Relaxed surfaces of Cs2CdSn (Cmcm)

Miller indices refer to the conventional cell with roughly a = 11.6 Å, b = 8.8 Å, c = 6.8 Å. A slab's termination, or an adsorbate's site, needn't be the most stable one. Unless it was free, the lattice is the bulk crystal's, which may come from another functional.

A (100) slab (6 Cd, 12 Cs and 6 Sn atoms), relaxed in r2SCAN+rVV10:
24
Lattice="6.9036 0 0 0 8.7255 0 0 0 32.3201" pbc="T T F"
Cs 1.726 2.752 8.164
Cs 5.178 5.974 8.164
Sn 5.178 2.166 10.135
Sn 1.726 6.559 10.135
Cd 0 0 10.271
Cd 3.452 0 10.271
Cs 1.726 3.127 12.204
Cs 5.178 5.599 12.204
Cs 5.178 1.28 14.141
Cs 1.726 7.445 14.141
Sn 1.726 2.209 16.16
Cd 0 4.363 16.16
Cd 3.452 4.363 16.16
Sn 5.178 6.516 16.16
Cs 5.178 1.28 18.179
Cs 1.726 7.445 18.179
Cs 1.726 3.127 20.116
Cs 5.178 5.599 20.116
Cd 0 0 22.049
Cd 3.452 0 22.049
Sn 5.178 2.166 22.185
Sn 1.726 6.559 22.185
Cs 1.726 2.752 24.156
Cs 5.178 5.974 24.156

A (110) slab (4 Cd, 8 Cs and 4 Sn atoms), relaxed in r2SCAN+rVV10:
16
Lattice="6.9036 0 0 0 7.3888 0 0 0 30.1668" pbc="T T F"
Cs 5.178 0.257 8.498
Sn 5.178 3.786 9.982
Cs 1.726 5.452 10.16
Cd 0.017 2.294 11.535
Cd 3.435 2.294 11.535
Cs 5.178 6.277 12.993
Sn 1.726 0.914 13.208
Cs 1.726 4.614 14.913
Cs 5.178 2.096 15.254
Sn 5.178 5.796 16.959
Cs 1.726 0.433 17.174
Cd 3.468 4.416 18.632
Cd 6.887 4.416 18.632
Cs 5.178 1.258 20.007
Sn 1.726 2.924 20.185
Cs 1.726 6.453 21.669

A (310) slab (6 Cd, 12 Cs and 6 Sn atoms), relaxed in r2SCAN+rVV10:
24
Lattice="6.9036 0 0 0 14.3828 0 0 0 29.8208" pbc="T T F"
Cs 1.726 11.856 8.412
Sn 5.178 13.143 10.347
Cs 5.178 7.94 10.744
Cd 3.521 11.316 11.581
Cd 6.835 11.316 11.581
Cs 1.726 0.741 11.711
Cs 1.726 5.381 11.931
Sn 1.726 9.284 12.185
Sn 5.178 5.391 13.974
Cs 5.178 14.346 14.198
Cs 5.178 9.332 14.577
Cd 0 3.447 14.91
Cd 3.452 3.447 14.91
Cs 1.726 11.945 15.244
Cs 1.726 6.931 15.623
Sn 1.726 1.503 15.847
Sn 5.178 11.993 17.636
Cs 5.178 1.514 17.89
Cs 5.178 6.154 18.11
Cd 0.069 9.961 18.24
Cd 3.383 9.961 18.24
Cs 1.726 13.337 19.077
Sn 1.726 8.134 19.474
Cs 5.178 9.421 21.409

A (311) slab (16 Cd, 32 Cs and 16 Sn atoms), relaxed in r2SCAN+rVV10:
64
Lattice="11.1263 0 0 -1.7242 20.1504 0 0 0 29.1975" pbc="T T F"
Cd 0.226 0.064 8.842
Cs 7.053 5.524 9.237
Cs 2.148 11.211 9.214
Cs 5.806 15.502 9.235
Cs 3.629 1.651 9.399
Cs 6.992 10.562 9.695
Cs 7.788 0.474 9.793
Cs 0.044 4.165 9.916
Sn 9.914 8.08 10.02
Cs -0.916 14.275 9.994
Sn 4.216 7.939 10.052
Sn 8.791 17.828 10.12
Cd 0.428 18.001 10.094
Sn 3.162 18.135 10.12
Cd 1.468 7.781 10.16
Cd 3.519 5.701 11.481
Cd 2.493 15.832 11.464
Sn 8.261 3.366 12.742
Sn 7.37 13.436 12.731
Sn 1.853 13.488 12.748
Cd 4.619 13.563 12.708
Cs 0.055 0.597 12.769
Cd 5.515 3.525 12.782
Cs 7.042 7.459 12.844
Cs -0.851 10.623 12.777
Sn 2.744 3.478 12.908
Cs 6.024 17.502 12.863
Cs 3.402 9.868 13.327
Cs 2.504 19.979 13.429
Cs -0.085 6.295 13.514
Cs -0.967 16.456 13.573
Cd 7.717 1.337 14.586
Cd 6.831 11.434 14.611
Cs 2.664 16.465 15.625
Cs 3.506 6.476 15.683
Cs -0.806 12.942 15.768
Cs 0.019 2.903 15.871
Sn 0.677 9.292 16.289
Cs 6.8 15.419 16.335
Cs 4.272 2.147 16.42
Cs 7.506 5.311 16.353
Cd 9.033 9.245 16.416
Cs 3.367 12.173 16.428
Sn -0.156 19.432 16.45
Sn 6.287 9.404 16.455
Cd 8.204 19.358 16.49
Sn 5.454 19.484 16.467
Cd -0.098 7.069 17.716
Cd -0.795 17.089 17.734
Cd 1.954 4.99 19.037
Sn 10.331 4.831 19.145
Sn 9.662 14.786 19.078
Cd 1.27 14.919 19.103
Sn 4.033 15.093 19.078
Sn 4.634 4.69 19.178
Cs 2.613 18.645 19.204
Cs 3.377 8.605 19.282
Cs 6.759 12.296 19.404
Cs 7.555 2.208 19.503
Cs -0.208 11.119 19.799
Cs 1.274 1.559 19.984
Cs 7.495 7.247 19.96
Cs 7.017 17.418 19.962
Cd 3.196 12.707 20.356
